Relaxed structures from a DFT study of 1,3-dimethylimidazol-2-ylidene adsorbed on bare Ru(0001)

They can include metastable forms and reference structures, such as a clean host or a free molecule. Learned potentials proposed many of the starting structures, and made any amorphous part.

A slab (C5H8N2Ru64), relaxed in r2SCAN+rVV10 with the first 32 atoms held:
79
Lattice="10.788 0 0 -5.394 9.3427 0 0 0 27" pbc="T T F"
Ru 0 1.557 5
Ru 2.697 1.557 5
Ru 5.394 1.557 5
Ru 8.091 1.557 5
Ru -1.349 3.893 5
Ru 1.349 3.893 5
Ru 4.045 3.893 5
Ru 6.743 3.893 5
Ru -2.697 6.229 5
Ru 0 6.229 5
Ru 2.697 6.229 5
Ru 5.394 6.229 5
Ru -4.045 8.564 5
Ru -1.349 8.564 5
Ru 1.349 8.564 5
Ru 4.045 8.564 5
Ru 1.349 0.779 7.126
Ru 4.045 0.779 7.126
Ru 6.743 0.779 7.126
Ru 9.44 0.779 7.126
Ru 0 3.114 7.126
Ru 2.697 3.114 7.126
Ru 5.394 3.114 7.126
Ru 8.091 3.114 7.126
Ru -1.349 5.45 7.126
Ru 1.349 5.45 7.126
Ru 4.045 5.45 7.126
Ru 6.743 5.45 7.126
Ru -2.697 7.786 7.126
Ru 0 7.786 7.126
Ru 2.697 7.786 7.126
Ru 5.394 7.786 7.126
Ru 0.026 1.542 9.244
Ru 2.689 1.546 9.239
Ru 1.358 3.878 9.244
Ru 6.75 3.891 9.243
Ru -2.69 6.2 9.25
Ru 0.005 6.22 9.242
Ru 2.707 6.22 9.242
Ru -4.04 8.579 9.216
Ru -1.328 8.579 9.224
Ru 4.041 8.578 9.222
Ru 5.402 1.559 9.264
Ru 8.1 1.558 9.265
Ru -1.343 3.887 9.264
Ru 4.056 3.885 9.261
Ru 5.405 6.197 9.25
Ru 1.357 8.551 9.25
Ru -2.622 7.776 11.249
Ru 5.33 7.768 11.25
Ru 4.073 0.818 11.284
Ru 6.745 0.763 11.296
Ru 9.424 0.815 11.288
Ru 0.018 3.109 11.301
Ru 2.689 3.108 11.306
Ru 5.41 3.13 11.307
Ru 8.086 3.132 11.303
Ru -1.299 5.399 11.295
Ru 3.999 5.396 11.292
Ru 1.352 5.453 11.297
Ru 0.031 7.793 11.277
Ru 2.676 7.791 11.277
Ru 6.751 5.477 11.461
Ru 1.349 0.714 11.552
C 6.747 6.981 12.95
N -2.892 7.804 13.303
N 5.599 7.804 13.305
C -4.757 9.189 13.457
C -3.326 9.189 13.456
H -1.7 6.244 13.997
H 4.406 6.242 13.996
H 0.017 0.465 14.092
H 2.688 0.467 14.09
H -0.983 7.865 14.15
H 3.687 7.862 14.144
C -1.903 7.285 14.25
C 4.608 7.284 14.248
H -2.296 7.353 15.27
H 4.995 7.354 15.271

A slab (C5H8N2Ru64), relaxed in r2SCAN+rVV10 with the first 32 atoms held:
79
Lattice="10.788 0 0 -5.394 9.3427 0 0 0 27" pbc="T T F"
Ru 0 1.557 5
Ru 2.697 1.557 5
Ru 5.394 1.557 5
Ru 8.091 1.557 5
Ru -1.349 3.893 5
Ru 1.349 3.893 5
Ru 4.045 3.893 5
Ru 6.743 3.893 5
Ru -2.697 6.229 5
Ru 0 6.229 5
Ru 2.697 6.229 5
Ru 5.394 6.229 5
Ru -4.045 8.564 5
Ru -1.349 8.564 5
Ru 1.349 8.564 5
Ru 4.045 8.564 5
Ru 1.349 0.779 7.126
Ru 4.045 0.779 7.126
Ru 6.743 0.779 7.126
Ru 9.44 0.779 7.126
Ru 0 3.114 7.126
Ru 2.697 3.114 7.126
Ru 5.394 3.114 7.126
Ru 8.091 3.114 7.126
Ru -1.349 5.45 7.126
Ru 1.349 5.45 7.126
Ru 4.045 5.45 7.126
Ru 6.743 5.45 7.126
Ru -2.697 7.786 7.126
Ru 0 7.786 7.126
Ru 2.697 7.786 7.126
Ru 5.394 7.786 7.126
Ru 0.015 1.549 9.241
Ru 2.703 1.545 9.248
Ru 5.403 1.548 9.248
Ru 1.352 3.886 9.246
Ru 6.75 3.889 9.246
Ru -2.684 6.225 9.248
Ru 0.011 6.219 9.245
Ru 2.709 6.222 9.232
Ru -4.031 8.565 9.247
Ru -1.348 8.564 9.245
Ru 1.363 8.559 9.246
Ru 4.053 8.565 9.248
Ru 8.101 1.548 9.253
Ru -1.335 3.889 9.253
Ru 4.059 3.894 9.252
Ru 5.4 6.215 9.25
Ru 4.078 0.749 11.29
Ru 6.748 0.773 11.3
Ru 9.422 0.802 11.291
Ru -0.028 3.119 11.289
Ru 2.711 3.129 11.304
Ru 5.423 3.12 11.29
Ru 8.098 3.11 11.294
Ru -1.34 5.447 11.299
Ru 4.046 5.448 11.287
Ru 6.751 5.42 11.288
Ru 1.354 5.468 11.29
Ru -2.655 7.774 11.288
Ru 0.005 7.783 11.292
Ru 2.683 7.773 11.291
Ru 5.386 7.767 11.304
Ru 1.361 0.769 11.436
H 3.374 2.724 13.306
H 4.761 8.147 13.283
C 1.365 0.763 13.503
H 1.793 3.622 13.517
H 6.338 7.235 13.514
C 2.513 2.933 13.983
C 5.618 7.93 13.968
N 1.88 1.7 14.367
N -4.537 9.159 14.361
H 5.173 7.446 14.837
H 2.938 3.421 14.857
C 1.051 0.158 15.68
C 1.694 1.345 15.684
H 2.031 1.965 16.495
H -4.674 8.873 16.488

A slab (C5H8N2Ru64), relaxed in rev-vdW-DF2 with the first 32 atoms held:
79
Lattice="10.8452 0 0 -5.4226 9.3922 0 0 0 27.1431" pbc="T T F"
Ru 0 1.565 5.026
Ru 2.711 1.565 5.026
Ru 5.423 1.565 5.026
Ru 8.134 1.565 5.026
Ru -1.356 3.914 5.026
Ru 1.356 3.914 5.026
Ru 4.066 3.914 5.026
Ru 6.779 3.914 5.026
Ru -2.711 6.262 5.026
Ru 0 6.262 5.026
Ru 2.711 6.262 5.026
Ru 5.423 6.262 5.026
Ru -4.066 8.609 5.026
Ru -1.356 8.609 5.026
Ru 1.356 8.609 5.026
Ru 4.066 8.609 5.026
Ru 1.356 0.783 7.164
Ru 4.066 0.783 7.164
Ru 6.779 0.783 7.164
Ru 9.49 0.783 7.164
Ru 0 3.131 7.164
Ru 2.711 3.131 7.164
Ru 5.423 3.131 7.164
Ru 8.134 3.131 7.164
Ru -1.356 5.479 7.164
Ru 1.356 5.479 7.164
Ru 4.066 5.479 7.164
Ru 6.779 5.479 7.164
Ru -2.711 7.827 7.164
Ru 0 7.827 7.164
Ru 2.711 7.827 7.164
Ru 5.423 7.827 7.164
Ru 0.023 1.551 9.293
Ru 2.703 1.554 9.29
Ru 5.428 1.568 9.311
Ru 8.143 1.567 9.312
Ru -1.351 3.909 9.309
Ru 1.364 3.898 9.292
Ru 4.076 3.907 9.307
Ru 6.784 3.913 9.292
Ru -2.705 6.234 9.298
Ru 5.432 6.232 9.299
Ru 0.004 6.253 9.289
Ru 2.721 6.253 9.29
Ru -4.062 8.624 9.265
Ru -1.336 8.625 9.272
Ru 1.363 8.597 9.296
Ru 4.062 8.624 9.271
Ru 4.095 0.822 11.346
Ru 9.472 0.818 11.349
Ru -2.635 7.816 11.309
Ru 0.03 7.833 11.337
Ru 2.691 7.831 11.338
Ru 5.355 7.81 11.313
Ru 6.781 0.768 11.356
Ru 0.017 3.125 11.362
Ru 2.703 3.125 11.367
Ru 5.437 3.147 11.368
Ru 8.128 3.149 11.364
Ru -1.306 5.429 11.355
Ru 4.02 5.427 11.353
Ru 1.358 5.481 11.357
Ru 6.786 5.51 11.519
Ru 1.356 0.718 11.603
C 6.784 7.027 13.007
N -2.906 7.849 13.37
N 5.632 7.851 13.374
C -4.777 9.239 13.523
C -3.341 9.238 13.519
H -1.718 6.277 14.077
H 4.443 6.281 14.085
H 0.027 0.476 14.163
H 2.706 0.475 14.155
H -0.999 7.909 14.246
C -1.927 7.325 14.332
C 4.652 7.329 14.337
H 3.724 7.913 14.251
H -2.336 7.392 15.355
H 5.062 7.398 15.36

A slab (C5H8N2Ru64), relaxed in vdW-DF2 with the first 32 atoms held:
79
Lattice="11.1785 0 0 -5.5893 9.6809 0 0 0 27.9774" pbc="T T F"
Ru 0 1.613 5.181
Ru 2.795 1.613 5.181
Ru 5.589 1.613 5.181
Ru 8.384 1.613 5.181
Ru -1.398 4.034 5.181
Ru 1.398 4.034 5.181
Ru 4.191 4.034 5.181
Ru 6.987 4.034 5.181
Ru -2.795 6.455 5.181
Ru 0 6.455 5.181
Ru 2.795 6.455 5.181
Ru 5.589 6.455 5.181
Ru -4.191 8.874 5.181
Ru -1.398 8.874 5.181
Ru 1.398 8.874 5.181
Ru 4.191 8.874 5.181
Ru 1.398 0.807 7.384
Ru 4.191 0.807 7.384
Ru 6.987 0.807 7.384
Ru 9.782 0.807 7.384
Ru 0 3.227 7.384
Ru 2.795 3.227 7.384
Ru 5.589 3.227 7.384
Ru 8.384 3.227 7.384
Ru -1.398 5.647 7.384
Ru 1.398 5.647 7.384
Ru 4.191 5.647 7.384
Ru 6.987 5.647 7.384
Ru -2.795 8.068 7.384
Ru 0 8.068 7.384
Ru 2.795 8.068 7.384
Ru 5.589 8.068 7.384
Ru 0.029 1.595 9.58
Ru 2.779 1.599 9.576
Ru 5.597 1.621 9.594
Ru 8.389 1.619 9.595
Ru -1.395 4.027 9.593
Ru 1.405 4.019 9.576
Ru 4.201 4.025 9.591
Ru 6.993 4.043 9.58
Ru -2.789 6.425 9.587
Ru 0.004 6.444 9.572
Ru 2.802 6.445 9.572
Ru 5.598 6.423 9.589
Ru -4.188 8.889 9.554
Ru -1.378 8.894 9.557
Ru 1.404 8.861 9.577
Ru 4.185 8.893 9.554
Ru 6.987 0.786 11.7
Ru 4.226 0.856 11.685
Ru 9.757 0.85 11.688
Ru 0.024 3.213 11.709
Ru 2.779 3.211 11.714
Ru 5.61 3.25 11.714
Ru 8.372 3.251 11.71
Ru -1.341 5.583 11.698
Ru 4.135 5.58 11.696
Ru 1.399 5.655 11.704
Ru 5.501 8.048 11.653
Ru -2.699 8.057 11.651
Ru 0.034 8.075 11.678
Ru 2.769 8.074 11.678
Ru 6.996 5.69 11.908
Ru 1.393 0.72 12.011
C 6.991 7.222 13.457
N -3.026 8.065 13.789
N 5.83 8.061 13.792
C -4.899 9.449 14
C -3.479 9.451 13.998
H -1.806 6.503 14.512
H 4.616 6.495 14.517
H 0.057 0.4 14.604
H 2.743 0.404 14.601
H -1.124 8.135 14.707
H 3.926 8.125 14.707
C -2.032 7.535 14.771
C 4.837 7.529 14.774
H -2.455 7.584 15.78
H 5.258 7.583 15.783
